Relaxed surfaces of BaS2 (P63/mmc)

Miller indices refer to the conventional cell with roughly a = 5.1 Å, c = 8.3 Å. A slab's termination, or an adsorbate's site, needn't be the most stable one. Unless it was free, the lattice is the bulk crystal's, which may come from another functional.

A (0001) slab (4 Ba and 8 S atoms), relaxed in r2SCAN+rVV10 with the first 6 atoms held:
12
Lattice="5.0896 0 0 -2.5448 4.4077 0 0 0 31.4557" pbc="T T F"
S 2.545 1.469 12.415
Ba 0 2.938 13.47
S 2.545 1.469 14.526
S 0 2.938 16.93
Ba 2.545 1.469 17.985
S 0 2.938 19.041
S 0 2.938 7.883
Ba 2.545 1.469 9.034
S 0 2.938 10.003
S 2.545 1.469 21.453
Ba 0 2.938 22.422
S 2.545 1.469 23.573
